Relaxed point defects in HfSbCo (F-43m)

Each is one defect in a periodic cell, named by the atoms that it adds and removes. Nearby atoms may have rearranged, and its site needn't be the most stable one. Unless it was free, the lattice is the bulk crystal's, which may come from another functional.

One interstitial H atom (Co4HHf4Sb4, net moment 0.9 μB), relaxed in r2SCAN with the lattice free:
13
Lattice="0.0867 -0.0002 -6.101 6.101 0.0001 -0.0867 6.1878 -5.9938 -6.1876" pbc="T T T"
Co 7.759 -4.576 -10.813
Hf 6.241 -3.107 -9.237
Co 10.766 -4.576 -7.806
H 7.715 -3.24 -7.762
Co 7.715 -1.627 -7.762
Hf 9.189 -3.107 -6.288
Sb 3.118 -0.081 -6.172
Hf 6.176 -0.072 -6.223
Sb 6.074 -3.061 -6.121
Co 4.621 -1.552 -4.668
Sb 3.169 -3.061 -3.216
Sb 6.124 -0.081 -3.165
Hf 3.067 -0.072 -3.114
